Relaxed structures from a DFT study of Si on Ga's site in free-standing monolayer GaSe

They can include metastable forms and reference structures, such as a clean host or a free molecule. Learned potentials proposed many of the starting structures, and made any amorphous part.

A slab (Ga71Se72Si, charge +2, net moment 1 μB), relaxed in r2SCAN+rVV10:
144
Lattice="22.5035 0 0 -11.2517 19.4886 0 0 0 21" pbc="T T F"
Se 3.764 2.172 8.093
Se 7.501 2.16 8.137
Se 11.251 2.156 8.144
Se 15.002 2.16 8.139
Se 18.74 2.172 8.092
Se -1.877 5.416 8.114
Se 1.877 5.416 8.113
Se 5.623 5.415 8.134
Se 16.881 5.415 8.139
Se -3.756 8.657 8.135
Se 3.756 8.656 8.135
Se 7.495 8.665 8.14
Se 15.009 8.665 8.143
Se -5.633 11.907 8.137
Se 5.632 11.906 8.136
Se 9.373 11.911 8.138
Se 13.13 11.911 8.14
Se 11.253 15.141 8.095
Se -7.499 15.153 8.114
Se 7.499 15.153 8.117
Se -5.621 18.404 8.115
Se -1.877 18.411 8.136
Se 1.876 18.41 8.135
Se 5.622 18.404 8.114
Se -0.001 2.153 8.175
Se 9.369 5.409 8.177
Se 13.133 5.409 8.181
Se 0 8.653 8.152
Se 11.251 8.669 8.178
Se -1.882 11.905 8.18
Se 1.883 11.905 8.179
Se -3.757 15.16 8.154
Se 0 15.165 8.178
Se 3.757 15.16 8.15
Se -9.385 18.409 8.18
Se 9.385 18.409 8.178
Ga -0.001 0 9.3
Ga 3.779 0.021 9.26
Ga 18.724 0.022 9.261
Ga 9.375 3.227 9.302
Ga 13.127 3.226 9.302
Ga 16.875 3.248 9.288
Ga 1.907 3.26 9.259
Ga 5.628 3.25 9.287
Ga 20.595 3.26 9.26
Ga -3.746 6.495 9.298
Ga 0 6.478 9.288
Ga 3.748 6.493 9.297
Ga 7.482 6.506 9.301
Ga 11.25 6.496 9.3
Ga 15.021 6.506 9.302
Ga -5.621 9.746 9.308
Ga -1.884 9.722 9.303
Ga 1.885 9.722 9.302
Ga 5.622 9.746 9.307
Ga 9.358 9.754 9.303
Ga 13.144 9.754 9.304
Ga -7.5 12.997 9.3
Ga -3.774 12.994 9.304
Ga 0.001 12.992 9.301
Ga 3.774 12.994 9.303
Ga 7.5 12.995 9.299
Ga 11.251 12.988 9.291
Ga -5.641 16.247 9.29
Ga 5.639 16.247 9.29
Ga 9.383 16.203 9.262
Ga 13.123 16.203 9.263
Ga -1.889 16.257 9.303
Ga 1.89 16.256 9.303
Ga -3.754 19.484 9.298
Ga 0 19.48 9.307
Ga 3.754 19.483 9.298
Si -0.001 -0.002 11.734
Ga 3.796 0.053 11.684
Ga 18.709 0.053 11.685
Ga 9.375 3.227 11.737
Ga 13.126 3.225 11.738
Ga 1.943 3.259 11.683
Ga 5.636 3.255 11.724
Ga 16.868 3.253 11.725
Ga 20.56 3.258 11.685
Ga -3.745 6.488 11.734
Ga 0.001 6.472 11.72
Ga 3.746 6.487 11.732
Ga 7.482 6.507 11.736
Ga 11.25 6.496 11.743
Ga 15.021 6.507 11.738
Ga -5.621 9.746 11.741
Ga -1.884 9.719 11.739
Ga 1.884 9.719 11.738
Ga 5.622 9.745 11.739
Ga 9.357 9.754 11.738
Ga 13.145 9.754 11.739
Ga -7.505 13 11.735
Ga -3.775 12.995 11.739
Ga 0.001 12.992 11.745
Ga 3.777 12.996 11.738
Ga 7.506 12.998 11.734
Ga 11.251 12.979 11.728
Ga 9.402 16.175 11.687
Ga 13.104 16.174 11.687
Ga -5.647 16.251 11.723
Ga -1.891 16.258 11.739
Ga 1.892 16.257 11.738
Ga 5.645 16.25 11.722
Ga -3.759 19.486 11.733
Ga 0.001 19.48 11.74
Ga 3.76 19.485 11.734
Se 0.001 2.079 12.779
Se -9.448 18.447 12.778
Se 9.45 18.447 12.779
Se 3.757 2.169 12.902
Se 7.493 2.161 12.895
Se 11.251 2.157 12.9
Se 15.009 2.16 12.894
Se 18.746 2.168 12.906
Se -1.863 5.38 12.895
Se 1.863 5.38 12.894
Se 5.62 5.409 12.896
Se 9.367 5.408 12.864
Se 13.135 5.408 12.861
Se 16.884 5.408 12.895
Se -3.751 8.647 12.908
Se 0 8.637 12.881
Se 3.752 8.647 12.905
Se 7.495 8.664 12.904
Se 11.251 8.67 12.865
Se 15.008 8.664 12.903
Se -5.638 11.914 12.908
Se -1.884 11.903 12.865
Se 1.885 11.903 12.864
Se 5.638 11.914 12.907
Se 9.376 11.916 12.899
Se 13.127 11.917 12.898
Se 11.252 15.149 12.907
Se -7.523 15.183 12.899
Se -3.77 15.168 12.881
Se 0 15.167 12.866
Se 3.771 15.168 12.883
Se 7.523 15.182 12.895
Se -5.659 18.411 12.896
Se -1.886 18.412 12.907
Se 1.887 18.411 12.907
Se 5.66 18.411 12.896

A slab (Ga71Se72Si, charge +1), relaxed in r2SCAN+rVV10:
144
Lattice="22.5035 0 0 -11.2517 19.4886 0 0 0 21" pbc="T T F"
Se 3.767 2.175 8.096
Se 7.508 2.166 8.142
Se 11.252 2.165 8.144
Se 14.995 2.166 8.142
Se 18.737 2.175 8.098
Se -1.877 5.423 8.122
Se 1.877 5.422 8.125
Se 5.63 5.419 8.142
Se 9.378 5.414 8.143
Se 13.126 5.414 8.144
Se 16.874 5.419 8.142
Se -3.751 8.663 8.147
Se 0 8.664 8.141
Se 3.752 8.664 8.146
Se 7.501 8.662 8.144
Se 11.252 8.66 8.144
Se 15.003 8.662 8.143
Se -5.625 11.908 8.146
Se -1.875 11.91 8.145
Se 1.875 11.91 8.145
Se 5.625 11.908 8.146
Se 9.374 11.904 8.142
Se 13.13 11.904 8.142
Se 11.252 15.139 8.097
Se -7.494 15.152 8.122
Se -3.748 15.156 8.141
Se 0 15.157 8.145
Se 3.749 15.157 8.142
Se 7.495 15.152 8.123
Se -5.617 18.403 8.123
Se -1.873 18.406 8.146
Se 1.874 18.406 8.146
Se 5.617 18.403 8.122
Se 0 2.157 8.179
Se -9.384 18.41 8.182
Se 9.385 18.41 8.18
Ga -0.001 0.002 9.3
Ga 3.783 0.023 9.261
Ga 7.507 0.001 9.299
Ga 11.252 0.003 9.308
Ga 14.997 0.001 9.3
Ga 18.721 0.022 9.261
Ga 1.911 3.264 9.261
Ga 5.637 3.255 9.291
Ga 9.383 3.253 9.306
Ga 13.121 3.252 9.306
Ga 16.866 3.255 9.291
Ga 20.592 3.266 9.262
Ga -3.754 6.5 9.3
Ga -0.001 6.501 9.291
Ga 3.755 6.501 9.3
Ga 7.508 6.499 9.305
Ga 11.252 6.496 9.307
Ga 14.996 6.5 9.306
Ga -1.875 9.747 9.306
Ga 1.876 9.747 9.306
Ga 5.629 9.743 9.308
Ga 9.377 9.737 9.306
Ga 13.127 9.736 9.306
Ga 16.875 9.743 9.308
Ga -7.499 12.988 9.3
Ga -3.748 12.991 9.306
Ga 0 12.992 9.307
Ga 3.749 12.991 9.306
Ga 7.499 12.987 9.3
Ga 11.252 12.979 9.291
Ga -5.622 16.238 9.291
Ga -1.872 16.24 9.306
Ga 1.873 16.24 9.306
Ga 5.622 16.239 9.291
Ga 9.381 16.201 9.261
Ga 13.124 16.201 9.262
Si 0 0 11.737
Ga 7.502 0.004 11.734
Ga 11.252 0.004 11.741
Ga 15.003 0.004 11.734
Ga 3.801 0.055 11.685
Ga 18.705 0.053 11.684
Ga 1.946 3.261 11.685
Ga 5.644 3.259 11.727
Ga 9.383 3.253 11.738
Ga 13.12 3.252 11.738
Ga 16.858 3.259 11.726
Ga 20.558 3.263 11.685
Ga 0 6.494 11.722
Ga 3.754 6.494 11.734
Ga 7.509 6.5 11.737
Ga 11.252 6.496 11.74
Ga 14.996 6.501 11.738
Ga 18.75 6.493 11.734
Ga -1.875 9.744 11.738
Ga 1.875 9.744 11.738
Ga 5.629 9.743 11.741
Ga 9.377 9.736 11.738
Ga 13.127 9.736 11.738
Ga 16.875 9.743 11.741
Ga -3.75 12.992 11.738
Ga 0 12.992 11.74
Ga 3.751 12.993 11.738
Ga 7.504 12.991 11.734
Ga 11.251 12.97 11.727
Ga 14.999 12.991 11.734
Ga -5.627 16.241 11.722
Ga -1.875 16.241 11.738
Ga 1.876 16.24 11.738
Ga 5.628 16.242 11.722
Ga 9.399 16.172 11.685
Ga 13.105 16.169 11.685
Se 0 2.082 12.778
Se -9.447 18.447 12.776
Se 9.448 18.448 12.777
Se 3.76 2.171 12.903
Se 7.501 2.166 12.894
Se 11.251 2.166 12.904
Se 15.002 2.166 12.895
Se 18.743 2.171 12.901
Se -1.863 5.386 12.891
Se 1.863 5.386 12.888
Se 5.627 5.413 12.894
Se 9.377 5.414 12.902
Se 13.127 5.414 12.902
Se 16.877 5.413 12.895
Se 0 8.649 12.895
Se -3.747 8.654 12.898
Se 3.748 8.655 12.899
Se 7.502 8.661 12.903
Se 11.252 8.662 12.902
Se 15.002 8.661 12.904
Se -5.63 11.916 12.898
Se -1.877 11.909 12.901
Se 1.877 11.909 12.9
Se 5.631 11.916 12.899
Se 9.377 11.909 12.895
Se 13.126 11.909 12.894
Se 11.252 15.146 12.903
Se -7.518 15.182 12.891
Se -3.761 15.164 12.894
Se 0 15.159 12.901
Se 3.762 15.164 12.894
Se 7.519 15.182 12.89
Se -5.655 18.409 12.889
Se -1.882 18.407 12.899
Se 1.883 18.407 12.898
Se 5.656 18.409 12.89

A slab (Ga71Se72Si, net moment 1 μB), relaxed in r2SCAN+rVV10:
144
Lattice="22.5035 0 0 -11.2517 19.4886 0 0 0 21" pbc="T T F"
Se -0.002 2.231 8.029
Se 3.771 2.166 8.124
Se 18.73 2.166 8.129
Se -1.887 5.432 8.132
Se 1.886 5.432 8.131
Se 7.512 2.167 8.159
Se 11.252 2.168 8.166
Se 14.991 2.167 8.161
Se 5.635 5.426 8.158
Se 9.38 5.424 8.173
Se 13.123 5.424 8.174
Se 16.868 5.426 8.16
Se -3.758 8.67 8.177
Se 0 8.671 8.159
Se 3.758 8.671 8.176
Se 7.507 8.677 8.186
Se 11.252 8.678 8.191
Se 14.996 8.677 8.186
Se -5.633 11.918 8.194
Se -1.877 11.911 8.18
Se 1.879 11.912 8.18
Se 5.634 11.921 8.195
Se 9.381 11.927 8.207
Se 13.122 11.927 8.207
Se -7.514 15.172 8.204
Se -3.752 15.155 8.184
Se 0.001 15.154 8.179
Se 3.755 15.157 8.186
Se 7.518 15.177 8.209
Se 11.25 15.174 8.204
Se -9.377 18.419 8.186
Se -5.612 18.399 8.163
Se -1.87 18.402 8.169
Se 1.873 18.402 8.17
Se 5.618 18.4 8.169
Se 9.388 18.428 8.196
Ga -1.869 3.246 9.243
Ga 1.867 3.245 9.242
Ga 3.767 0.012 9.302
Ga 7.509 0.001 9.323
Ga 11.253 0.002 9.329
Ga 14.998 0.002 9.326
Ga 18.741 0.014 9.31
Ga 0.014 0.09 9.305
Ga 5.632 3.255 9.304
Ga 9.38 3.254 9.326
Ga 13.123 3.254 9.327
Ga 16.869 3.256 9.307
Ga -3.752 6.497 9.319
Ga 0 6.495 9.295
Ga 3.752 6.497 9.318
Ga 7.505 6.506 9.332
Ga 11.252 6.507 9.339
Ga 14.998 6.506 9.333
Ga -1.874 9.743 9.332
Ga 1.874 9.743 9.332
Ga -5.627 9.75 9.347
Ga 5.628 9.751 9.346
Ga -3.75 12.992 9.347
Ga 0.001 12.99 9.34
Ga 3.751 12.993 9.348
Ga -5.626 16.242 9.343
Ga -1.873 16.24 9.337
Ga 1.876 16.24 9.338
Ga 5.627 16.243 9.347
Ga 9.378 9.758 9.355
Ga 13.125 9.758 9.355
Ga -7.502 13.008 9.361
Ga 7.504 13.011 9.362
Ga 11.252 13.013 9.37
Ga -9.397 16.272 9.367
Ga 9.4 16.28 9.373
Ga 3.805 0.028 11.731
Ga 18.7 0.027 11.74
Ga 1.87 3.166 11.672
Ga 20.628 3.169 11.674
Ga 5.638 3.256 11.736
Ga 16.863 3.257 11.739
Ga 0 6.463 11.725
Ga 3.737 6.46 11.75
Si 11.252 19.203 11.699
Ga 7.515 -0.001 11.756
Ga 11.252 0 11.76
Ga 14.989 -0.001 11.758
Ga 9.38 3.252 11.757
Ga 13.123 3.252 11.758
Ga 7.502 6.502 11.764
Ga 11.251 6.503 11.771
Ga 15.001 6.503 11.765
Ga 18.766 6.461 11.751
Ga -5.618 9.733 11.778
Ga -1.87 9.726 11.763
Ga 1.87 9.726 11.763
Ga 5.618 9.734 11.778
Ga 9.376 9.754 11.787
Ga 13.127 9.754 11.786
Ga -7.495 13 11.793
Ga -3.745 12.985 11.778
Ga 0 12.982 11.772
Ga 3.746 12.985 11.779
Ga 7.496 13.001 11.795
Ga 11.251 13.014 11.803
Ga -5.619 16.239 11.774
Ga -1.872 16.237 11.768
Ga 1.872 16.237 11.77
Ga 5.62 16.24 11.779
Ga -9.383 16.252 11.791
Ga 9.382 16.258 11.797
Se -0.003 1.925 12.753
Se 3.757 2.178 12.89
Se 7.501 2.168 12.909
Se 11.251 2.167 12.919
Se 15 2.169 12.911
Se 18.743 2.181 12.894
Se -1.849 5.329 12.872
Se 1.848 5.327 12.87
Se 5.625 5.408 12.913
Se 9.375 5.415 12.923
Se 13.128 5.415 12.924
Se 16.877 5.409 12.915
Se -3.736 8.627 12.92
Se 0 8.619 12.911
Se 3.736 8.626 12.919
Se 7.499 8.661 12.937
Se 11.252 8.665 12.941
Se 15.004 8.661 12.937
Se -5.617 11.9 12.941
Se -1.871 11.891 12.93
Se 1.871 11.89 12.931
Se 5.617 11.9 12.942
Se -3.744 15.155 12.933
Se 0 15.15 12.929
Se 3.744 15.155 12.936
Se -5.612 18.412 12.924
Se -1.87 18.407 12.924
Se 1.869 18.407 12.925
Se 5.611 18.413 12.929
Se -9.33 18.456 12.926
Se 9.327 18.457 12.941
Se 9.375 11.919 12.953
Se 13.129 11.92 12.952
Se -7.489 15.168 12.951
Se 7.49 15.168 12.955
Se 11.253 15.187 12.971

A slab (Ga71Se72Si, net moment 1 μB), relaxed in r2SCAN+rVV10:
144
Lattice="22.5035 0 0 -11.2517 19.4886 0 0 0 21" pbc="T T F"
Se -0.02 2.237 7.966
Se 3.76 2.169 8.012
Se 1.884 5.448 8.04
Se -9.328 18.357 7.987
Se -5.589 18.395 8.044
Se 18.735 2.144 8.109
Se 7.514 2.165 8.066
Se 11.26 2.164 8.093
Se 15.003 2.163 8.105
Se -1.889 5.433 8.067
Se 5.632 5.425 8.066
Se 9.382 5.419 8.087
Se 13.129 5.414 8.102
Se 16.874 5.412 8.102
Se -3.755 8.666 8.098
Se 0 8.676 8.08
Se 3.76 8.682 8.086
Se 7.505 8.672 8.096
Se 11.252 8.668 8.104
Se 15.001 8.664 8.105
Se -5.625 11.905 8.101
Se -1.87 11.912 8.095
Se 1.885 11.921 8.101
Se 5.64 11.933 8.112
Se 9.376 11.917 8.111
Se 13.122 11.913 8.108
Se -7.492 15.14 8.075
Se -3.737 15.15 8.083
Se 0.015 15.16 8.1
Se 3.771 15.169 8.12
Se 11.226 15.161 8.119
Se -1.852 18.403 8.085
Se 1.9 18.405 8.109
Se 7.534 15.198 8.158
Se 5.67 18.414 8.152
Se 9.474 18.468 8.182
Ga 1.866 3.253 9.144
Ga 0.203 0.123 9.236
Ga 5.625 3.248 9.203
Ga 9.379 3.25 9.241
Ga -1.878 3.256 9.192
Ga 0.002 6.501 9.217
Ga 3.753 6.506 9.226
Ga 7.503 6.5 9.242
Ga 1.878 9.75 9.248
Ga -9.37 16.235 9.208
Ga -5.618 16.24 9.223
Ga -1.867 16.24 9.248
Ga -7.495 19.481 9.151
Ga -3.738 19.486 9.226
Ga 11.267 -0.001 9.255
Ga 15.022 0.003 9.278
Ga 18.812 0 9.318
Ga 13.129 3.247 9.261
Ga 16.873 3.248 9.265
Ga -3.753 6.501 9.252
Ga 11.252 6.499 9.257
Ga 15.001 6.497 9.263
Ga -5.626 9.745 9.264
Ga -1.874 9.747 9.252
Ga 13.126 9.747 9.266
Ga 5.632 9.759 9.257
Ga 9.376 9.75 9.265
Ga -7.497 12.99 9.258
Ga -3.746 12.991 9.254
Ga 0.005 12.994 9.258
Ga 3.757 13.001 9.271
Ga 7.514 13.013 9.283
Ga 11.248 12.995 9.273
Ga 1.887 16.242 9.27
Ga 5.637 16.248 9.302
Ga 9.407 16.304 9.326
Ga 3.739 0.026 11.576
Ga 1.88 3.202 11.569
Ga 5.625 3.248 11.635
Ga 20.59 3.225 11.622
Ga 0.002 6.481 11.648
Ga 13.101 16.215 11.638
Si 11.205 19.422 11.643
Ga 7.49 -0.002 11.658
Ga 11.245 -0.002 11.686
Ga 9.372 3.248 11.672
Ga 13.122 3.247 11.693
Ga 16.863 3.247 11.696
Ga 3.739 6.478 11.658
Ga 7.498 6.494 11.673
Ga 11.249 6.497 11.689
Ga 15 6.497 11.694
Ga 18.754 6.482 11.685
Ga -5.626 9.742 11.696
Ga -1.875 9.737 11.683
Ga 1.871 9.735 11.68
Ga 5.619 9.738 11.689
Ga 9.373 9.745 11.697
Ga 13.126 9.746 11.697
Ga -3.753 12.992 11.685
Ga -0.003 12.988 11.69
Ga 3.746 12.989 11.703
Ga 7.496 12.993 11.714
Ga 11.243 12.989 11.704
Ga 14.996 12.997 11.69
Ga -5.63 16.247 11.654
Ga -1.881 16.24 11.68
Ga 1.871 16.238 11.702
Ga 5.619 16.238 11.733
Ga 3.744 19.486 11.708
Ga 9.36 16.276 11.765
Ga 7.51 19.464 11.757
Se -0.003 2.042 12.713
Se -9.44 18.456 12.731
Se 3.736 2.158 12.775
Se 7.485 2.165 12.815
Se 11.24 2.166 12.843
Se -1.856 5.373 12.815
Se 1.859 5.356 12.788
Se 5.617 5.399 12.816
Se 9.368 5.41 12.838
Se -3.744 8.649 12.847
Se -0.001 8.637 12.83
Se 3.74 8.637 12.834
Se 7.495 8.652 12.846
Se -5.629 11.915 12.849
Se -1.88 11.903 12.846
Se 1.867 11.896 12.85
Se -7.514 15.187 12.826
Se -3.765 15.165 12.833
Se -0.012 15.155 12.85
Se -5.664 18.418 12.796
Se -1.894 18.408 12.835
Se 14.993 2.168 12.863
Se 18.751 2.178 12.854
Se 13.123 5.414 12.851
Se 16.877 5.413 12.853
Se 11.249 8.66 12.854
Se 15.001 8.662 12.856
Se 5.618 11.897 12.861
Se 9.374 11.904 12.868
Se 13.127 11.913 12.858
Se 3.736 15.149 12.875
Se 7.491 15.147 12.892
Se 11.261 15.161 12.862
Se 1.86 18.406 12.858
Se 5.607 18.407 12.889
Se 9.308 18.381 13.034

A slab (Ga71Se72Si, net moment 1 μB), relaxed in r2SCAN+rVV10:
144
Lattice="22.5035 0 0 -11.2517 19.4886 0 0 0 21" pbc="T T F"
Se 9.324 18.376 8.026
Se 18.748 2.187 8.132
Se 7.497 15.142 8.138
Se 11.269 15.143 8.132
Se 5.611 18.41 8.138
Se -0.006 2.155 8.196
Se 3.743 2.161 8.208
Se 7.49 2.164 8.211
Se 11.241 2.166 8.191
Se 14.993 2.171 8.163
Se -1.869 5.43 8.169
Se 1.875 5.396 8.211
Se 5.619 5.404 8.211
Se 9.368 5.409 8.196
Se 13.122 5.415 8.177
Se 16.877 5.425 8.163
Se -3.742 8.671 8.172
Se 0.009 8.664 8.189
Se 3.752 8.654 8.199
Se 7.497 8.652 8.191
Se 11.25 8.656 8.177
Se 15.007 8.664 8.169
Se -5.614 11.912 8.173
Se -1.866 11.915 8.184
Se 1.882 11.91 8.186
Se 5.628 11.903 8.182
Se 9.376 11.898 8.163
Se 13.137 11.903 8.163
Se -7.484 15.155 8.168
Se -3.743 15.164 8.189
Se 0.004 15.163 8.186
Se 3.749 15.157 8.164
Se -9.389 18.406 8.198
Se -5.641 18.414 8.211
Se -1.881 18.411 8.199
Se 1.87 18.411 8.181
Ga 9.382 16.254 9.245
Ga 7.516 19.486 9.245
Ga 15.007 0.005 9.323
Ga 13.123 3.25 9.337
Ga 16.873 3.254 9.31
Ga 20.616 3.259 9.31
Ga -3.749 6.504 9.327
Ga 0.004 6.499 9.349
Ga 11.249 6.494 9.343
Ga 15.002 6.5 9.329
Ga -5.621 9.747 9.331
Ga -1.869 9.749 9.341
Ga 9.376 9.74 9.337
Ga 13.13 9.742 9.329
Ga -7.493 12.989 9.328
Ga -3.743 12.996 9.341
Ga 0.009 12.997 9.345
Ga 3.758 12.998 9.337
Ga 7.508 12.994 9.323
Ga 11.255 12.985 9.31
Ga -5.622 16.242 9.349
Ga 1.884 16.244 9.337
Ga 5.633 16.244 9.3
Ga 13.13 16.224 9.311
Ga 11.175 19.445 9.309
Ga 3.716 0.004 9.374
Ga 11.252 0.001 9.352
Ga 1.862 3.216 9.373
Ga 5.614 3.241 9.375
Ga 9.37 3.246 9.36
Ga 3.743 6.491 9.366
Ga 7.497 6.492 9.36
Ga 1.881 9.748 9.352
Ga 5.627 9.743 9.352
Ga -1.869 16.243 9.352
Ga -3.759 19.485 9.366
Ga 18.833 0.043 11.676
Si 0.248 0.145 11.705
Ga 16.869 3.26 11.741
Ga 20.584 3.287 11.74
Ga 11.258 12.979 11.741
Ga 13.138 16.182 11.74
Ga 5.662 16.261 11.73
Ga 9.454 16.288 11.676
Ga 3.742 0 11.798
Ga 11.272 0.002 11.783
Ga 15.046 0.011 11.755
Ga 1.871 3.241 11.798
Ga 5.613 3.241 11.808
Ga 9.374 3.246 11.792
Ga 13.127 3.249 11.769
Ga -3.751 6.513 11.76
Ga 0.003 6.507 11.78
Ga 3.747 6.501 11.798
Ga 7.498 6.494 11.792
Ga 11.252 6.496 11.775
Ga 15.003 6.501 11.76
Ga -5.62 9.748 11.762
Ga 9.378 9.743 11.769
Ga 13.132 9.742 11.761
Ga -1.868 9.753 11.773
Ga 1.886 9.756 11.784
Ga 5.637 9.76 11.783
Ga -7.486 12.984 11.76
Ga -3.74 12.995 11.773
Ga 0.016 13.001 11.777
Ga 3.771 13.011 11.769
Ga 7.532 13.025 11.755
Ga -5.615 16.237 11.78
Ga -1.86 16.243 11.784
Ga 1.901 16.248 11.769
Ga -3.748 19.483 11.798
Se 9.592 18.53 12.762
Se -0.063 2.189 12.937
Se 11.259 2.168 12.941
Se 15.013 2.172 12.919
Se 18.743 2.169 12.895
Se -1.883 5.429 12.93
Se 9.38 5.416 12.946
Se 13.133 5.416 12.927
Se 16.881 5.417 12.914
Se -3.748 8.67 12.927
Se 0.005 8.673 12.939
Se 3.761 8.677 12.947
Se 7.507 8.667 12.941
Se 11.257 8.665 12.927
Se 15.007 8.664 12.922
Se -5.617 11.907 12.927
Se -1.863 11.917 12.934
Se 1.896 11.927 12.936
Se 5.656 11.943 12.925
Se 9.387 11.915 12.919
Se 13.132 11.91 12.914
Se -7.492 15.143 12.93
Se 11.25 15.147 12.895
Se -3.738 15.156 12.939
Se 0.025 15.167 12.936
Se 3.794 15.183 12.917
Se 7.57 15.228 12.874
Se -9.388 18.34 12.936
Se -1.857 18.406 12.947
Se 1.919 18.415 12.925
Se 5.721 18.43 12.873
Se 3.73 2.154 12.974
Se 7.499 2.162 12.958
Se 1.866 5.422 12.956
Se 5.622 5.413 12.958
Se -5.623 18.393 12.957

A slab (Ga71Se72Si, net moment 1 μB), relaxed in r2SCAN+rVV10:
144
Lattice="22.5035 0 0 -11.2517 19.4886 0 0 0 21" pbc="T T F"
Se 9.316 18.37 8.027
Se 18.741 2.183 8.133
Se 7.49 15.137 8.138
Se 11.261 15.138 8.133
Se 5.603 18.406 8.138
Se -0.013 2.15 8.196
Se 3.735 2.156 8.207
Se 7.483 2.16 8.208
Se 11.235 2.162 8.189
Se 14.986 2.167 8.164
Se -1.876 5.426 8.169
Se 1.867 5.392 8.209
Se 5.612 5.4 8.208
Se 9.362 5.405 8.194
Se 13.116 5.411 8.178
Se 16.87 5.421 8.165
Se 3.745 8.65 8.198
Se 7.49 8.649 8.189
Se -3.75 8.667 8.174
Se 0.002 8.66 8.188
Se 11.244 8.653 8.178
Se 15 8.66 8.171
Se -5.621 11.908 8.174
Se -1.873 11.911 8.183
Se 1.874 11.906 8.185
Se 5.621 11.899 8.181
Se 9.369 11.895 8.164
Se 13.13 11.899 8.165
Se -7.492 15.151 8.17
Se -3.751 15.16 8.188
Se -0.003 15.159 8.185
Se 3.742 15.153 8.164
Se -9.398 18.402 8.197
Se -5.649 18.41 8.21
Se -1.888 18.407 8.198
Se 1.863 18.407 8.181
Ga 9.374 16.249 9.246
Ga 7.508 19.482 9.246
Ga 15 0 9.324
Ga 13.116 3.246 9.337
Ga 16.867 3.25 9.311
Ga 20.609 3.254 9.311
Ga -0.003 6.494 9.348
Ga 11.242 6.49 9.343
Ga 14.995 6.496 9.331
Ga 18.747 6.5 9.329
Ga -1.876 9.745 9.341
Ga 9.369 9.736 9.337
Ga 13.123 9.738 9.331
Ga 16.875 9.743 9.333
Ga -3.75 12.992 9.341
Ga 0.002 12.993 9.344
Ga 3.75 12.994 9.337
Ga 7.5 12.99 9.324
Ga 11.248 12.981 9.311
Ga 15.003 12.985 9.33
Ga -5.629 16.239 9.349
Ga 1.876 16.239 9.337
Ga 5.626 16.24 9.3
Ga 13.122 16.222 9.312
Ga 11.167 19.441 9.31
Ga 3.707 0 9.373
Ga 1.854 3.211 9.373
Ga 5.607 3.237 9.372
Ga 9.363 3.242 9.358
Ga 3.736 6.486 9.364
Ga 7.49 6.488 9.357
Ga 1.874 9.744 9.35
Ga 5.62 9.739 9.35
Ga -1.876 16.239 9.351
Ga -3.767 19.481 9.364
Ga -0.007 19.486 9.35
Ga 18.826 0.038 11.677
Si 0.245 0.141 11.707
Ga 16.863 3.256 11.742
Ga 20.577 3.282 11.74
Ga 11.251 12.975 11.743
Ga 13.131 16.18 11.741
Ga 5.654 16.257 11.73
Ga 9.446 16.284 11.677
Ga 15.039 0.007 11.756
Ga 1.865 3.237 11.798
Ga 5.607 3.237 11.805
Ga 9.367 3.242 11.789
Ga 13.12 3.245 11.769
Ga -3.757 6.509 11.761
Ga -0.004 6.503 11.779
Ga 3.74 6.497 11.796
Ga 7.492 6.491 11.789
Ga 11.245 6.492 11.775
Ga 14.996 6.497 11.762
Ga -5.627 9.744 11.764
Ga -1.875 9.749 11.773
Ga 9.371 9.739 11.769
Ga 13.125 9.738 11.762
Ga 1.878 9.752 11.782
Ga 5.631 9.756 11.782
Ga -7.494 12.98 11.762
Ga -3.747 12.991 11.773
Ga 0.009 12.997 11.776
Ga 3.763 13.006 11.768
Ga 7.525 13.021 11.756
Ga -5.622 16.234 11.78
Ga -1.867 16.239 11.782
Ga 1.894 16.245 11.768
Ga -7.517 19.484 11.798
Ga -3.755 19.479 11.796
Ga 0.013 19.486 11.782
Se 9.586 18.526 12.761
Se -0.068 2.184 12.939
Se 11.252 2.164 12.94
Se 15.006 2.168 12.919
Se 18.737 2.165 12.896
Se -1.889 5.423 12.93
Se 9.373 5.411 12.944
Se 13.126 5.411 12.928
Se 16.874 5.413 12.915
Se -3.755 8.666 12.929
Se -0.002 8.669 12.938
Se 3.754 8.673 12.944
Se 7.5 8.662 12.94
Se 11.249 8.661 12.928
Se 15 8.66 12.924
Se -5.624 11.904 12.929
Se -1.87 11.913 12.933
Se 1.889 11.922 12.935
Se 5.648 11.939 12.925
Se 9.38 11.911 12.92
Se 13.125 11.906 12.916
Se -7.5 15.141 12.931
Se 11.243 15.143 12.896
Se -3.745 15.153 12.938
Se 0.018 15.163 12.935
Se 3.787 15.179 12.916
Se 7.563 15.224 12.875
Se -9.394 18.337 12.941
Se -1.864 18.403 12.945
Se 1.912 18.411 12.924
Se 5.714 18.426 12.875
Se 3.725 2.15 12.973
Se 7.492 2.159 12.955
Se 1.86 5.419 12.956
Se 5.616 5.409 12.954
Se -5.629 18.39 12.956
